Relaxed structures: Pnma Co2Si(001) on I4/mmm Ca4Bi2O(001)

4 cells of Co2Si(001) on 3 of Ca4Bi2O(001), with [100] along [010]; the film is strained by −1.6% and −3.2% in the plane and +2.3% along its normal. The learned potential PET-MAD placed the film on the substrate, for up to three pairs of terminations. DFT then relaxed up to 6 Å on each side of the interface, with the rest of the substrate held and the rest of the film rigid, and the same atoms of each slab alone.

The interface (18 Bi, 36 Ca, 64 Co, 9 O and 32 Si atoms), relaxed in r2SCAN+rVV10:
159
Lattice="4.7218 0 0 0 14.1655 0 0 0 50.4" pbc="T T F"
Ca 4.719 0 6.771
Ca 4.719 4.722 6.771
Ca 4.719 9.444 6.771
Bi 2.355 2.361 6.914
Bi 2.355 7.083 6.914
Bi 2.355 11.805 6.914
O 4.721 4.72 9.232
O 4.721 9.442 9.232
O 4.721 14.164 9.232
Ca 2.358 -0.001 9.296
Ca 0 2.36 9.297
Ca 2.358 4.721 9.296
Ca 0 7.082 9.297
Ca 2.358 9.443 9.296
Ca 0 11.803 9.297
Bi 2.361 2.361 11.615
Bi 2.361 7.083 11.615
Bi 2.361 11.805 11.615
Ca 0 0 11.986
Ca 0 4.722 11.986
Ca 0 9.444 11.986
Ca 2.361 2.361 14.844
Ca 2.361 7.083 14.844
Ca 2.361 11.805 14.844
Bi 0 0 15.216
Bi 0 4.722 15.216
Bi 0 9.444 15.216
Ca 2.361 0 17.532
Ca 0 2.361 17.532
O 2.361 2.361 17.532
Ca 2.361 4.722 17.532
Ca 0 7.083 17.532
O 2.361 7.083 17.532
Ca 2.361 9.444 17.532
Ca 0 11.805 17.532
O 2.361 11.805 17.532
Bi 0 0 19.848
Bi 0 4.722 19.848
Bi 0 9.444 19.848
Ca 2.361 2.361 20.22
Ca 2.361 7.083 20.22
Ca 2.361 11.805 20.22
Ca 0 0 23.077
Ca 0 4.722 23.077
Ca 0 9.444 23.077
Bi 2.361 2.361 23.449
Bi 2.361 7.083 23.449
Bi 2.361 11.805 23.449
O 4.716 -0.001 25.463
Ca 4.717 2.323 25.668
Ca 4.717 11.851 25.684
Ca 2.356 14.162 25.682
Ca 2.355 4.732 25.759
O 4.716 4.725 25.757
Ca 4.716 7.075 25.846
Ca 2.355 9.437 25.754
O 4.716 9.442 25.773
Bi 2.348 2.314 27.925
Bi 2.348 11.846 27.968
Bi 2.356 7.099 28.316
Ca 4.707 9.645 28.294
Ca 4.707 4.471 28.362
Ca 4.719 0.032 28.631
Co 2.434 1.705 30.523
Co 2.421 5.41 30.544
Co 2.42 8.898 30.534
Co 2.434 12.599 30.53
Si 0.15 1.874 30.943
Si 0.157 5.439 30.992
Si 0.158 8.882 30.994
Si 0.152 12.43 30.953
Co 3.707 0.071 31.741
Co 3.681 3.644 31.686
Co 3.679 10.667 31.693
Co 3.675 7.16 31.752
Co 1.308 0.073 32.007
Co 1.311 3.631 31.971
Co 1.311 10.68 31.98
Co 1.312 7.158 32.054
Si 2.454 1.858 32.847
Si 2.454 5.379 32.88
Si 2.454 8.933 32.881
Si 2.453 12.456 32.853
Co 0.011 1.859 33.231
Co 0.011 12.452 33.236
Co 0.014 5.382 33.253
Co 0.014 8.931 33.256
Co 3.115 0.075 34.105
Co 3.117 3.611 34.115
Co 3.101 7.155 34.131
Co 3.116 10.7 34.119
Si 0.661 0.074 34.401
Si 0.667 3.612 34.422
Si 0.648 7.155 34.438
Si 0.666 10.699 34.426
Co 1.784 1.84 35.232
Co 1.778 5.381 35.24
Co 1.778 8.929 35.241
Co 1.783 12.474 35.233
Co 4.142 1.842 35.649
Co 4.136 5.385 35.659
Co 4.136 8.928 35.66
Co 4.142 12.471 35.65
Si 3 0.073 36.461
Si 3 3.614 36.461
Si 3 7.156 36.461
Si 3 10.697 36.461
Co 0.742 0.074 36.773
Co 0.742 3.616 36.773
Co 0.742 7.157 36.773
Co 0.742 10.698 36.773
Co 2.372 1.841 37.686
Co 2.372 5.382 37.686
Co 2.372 8.924 37.686
Co 2.372 12.465 37.686
Si 0.116 1.842 37.998
Si 0.116 5.383 37.998
Si 0.116 8.925 37.998
Si 0.116 12.466 37.998
Co 3.715 0.072 38.79
Co 3.715 3.614 38.79
Co 3.715 7.155 38.79
Co 3.715 10.697 38.79
Co 1.357 0.072 39.189
Co 1.357 3.614 39.189
Co 1.357 7.155 39.189
Co 1.357 10.697 39.189
Si 2.454 1.843 40.021
Si 2.454 5.384 40.021
Si 2.454 8.925 40.021
Si 2.454 12.467 40.021
Co 4.718 1.843 40.325
Co 4.718 5.384 40.325
Co 4.718 8.926 40.325
Co 4.718 12.467 40.325
Co 3.111 0.072 41.191
Co 3.111 3.613 41.191
Co 3.111 7.155 41.191
Co 3.111 10.696 41.191
Si 0.699 0.073 41.471
Si 0.699 3.614 41.471
Si 0.699 7.156 41.471
Si 0.699 10.697 41.471
Co 1.796 1.843 42.396
Co 1.796 5.385 42.396
Co 1.796 8.926 42.396
Co 1.796 12.468 42.396
Co 4.139 1.842 42.718
Co 4.139 5.383 42.718
Co 4.139 8.925 42.718
Co 4.139 12.466 42.718
Si 2.921 0.073 43.542
Si 2.921 3.614 43.542
Si 2.921 7.155 43.542
Si 2.921 10.697 43.542
Co 0.62 0.071 43.705
Co 0.62 3.612 43.705
Co 0.62 7.153 43.705
Co 0.62 10.695 43.705

The strained slab of Pnma Co2Si(001) alone (64 Co and 32 Si atoms), relaxed in r2SCAN+rVV10:
96
Lattice="4.7218 0 0 0 14.1655 0 0 0 26.88" pbc="T T F"
Co 2.417 1.843 6.907
Co 2.417 5.385 6.907
Co 2.417 8.926 6.907
Co 2.417 12.467 6.907
Si 0.112 1.843 7.071
Si 0.112 5.385 7.071
Si 0.112 8.926 7.071
Si 0.112 12.467 7.071
Co 3.659 0.072 7.934
Co 3.659 3.614 7.934
Co 3.659 7.155 7.934
Co 3.659 10.697 7.934
Co 1.264 0.072 8.198
Co 1.264 3.614 8.198
Co 1.264 7.155 8.198
Co 1.264 10.697 8.198
Si 2.394 1.843 9.146
Si 2.394 5.385 9.146
Si 2.394 8.926 9.146
Si 2.394 12.467 9.146
Co 4.699 1.843 9.439
Co 4.699 5.385 9.439
Co 4.699 8.926 9.439
Co 4.699 12.467 9.439
Co 3.104 0.072 10.338
Co 3.104 3.614 10.338
Co 3.104 7.155 10.338
Co 3.104 10.697 10.338
Si 0.644 0.072 10.621
Si 0.644 3.614 10.621
Si 0.644 7.155 10.621
Si 0.644 10.697 10.621
Co 1.755 1.843 11.456
Co 1.755 5.384 11.456
Co 1.755 8.926 11.456
Co 1.755 12.467 11.456
Co 4.121 1.843 11.865
Co 4.121 5.385 11.865
Co 4.121 8.926 11.865
Co 4.121 12.467 11.865
Si 2.98 0.072 12.674
Si 2.98 3.613 12.674
Si 2.98 7.155 12.674
Si 2.98 10.696 12.674
Co 0.721 0.073 12.985
Co 0.721 3.615 12.985
Co 0.721 7.156 12.985
Co 0.721 10.697 12.985
Co 2.352 1.84 13.898
Co 2.352 5.381 13.898
Co 2.352 8.923 13.898
Co 2.352 12.464 13.898
Si 0.096 1.841 14.21
Si 0.096 5.382 14.21
Si 0.096 8.924 14.21
Si 0.096 12.465 14.21
Co 3.695 0.071 15.002
Co 3.695 3.613 15.002
Co 3.695 7.154 15.002
Co 3.695 10.695 15.002
Co 1.337 0.071 15.401
Co 1.337 3.613 15.401
Co 1.337 7.154 15.401
Co 1.337 10.695 15.401
Si 2.434 1.842 16.233
Si 2.434 5.383 16.233
Si 2.434 8.925 16.233
Si 2.434 12.466 16.233
Co 4.698 1.842 16.537
Co 4.698 5.383 16.537
Co 4.698 8.925 16.537
Co 4.698 12.466 16.537
Co 3.091 0.071 17.403
Co 3.091 3.612 17.403
Co 3.091 7.154 17.403
Co 3.091 10.695 17.403
Si 0.678 0.072 17.683
Si 0.678 3.613 17.683
Si 0.678 7.155 17.683
Si 0.678 10.696 17.683
Co 1.776 1.843 18.608
Co 1.776 5.384 18.608
Co 1.776 8.925 18.608
Co 1.776 12.467 18.608
Co 4.119 1.841 18.93
Co 4.119 5.382 18.93
Co 4.119 8.924 18.93
Co 4.119 12.465 18.93
Si 2.9 0.072 19.754
Si 2.9 3.613 19.754
Si 2.9 7.154 19.754
Si 2.9 10.696 19.754
Co 0.6 0.07 19.917
Co 0.6 3.611 19.917
Co 0.6 7.152 19.917
Co 0.6 10.694 19.917
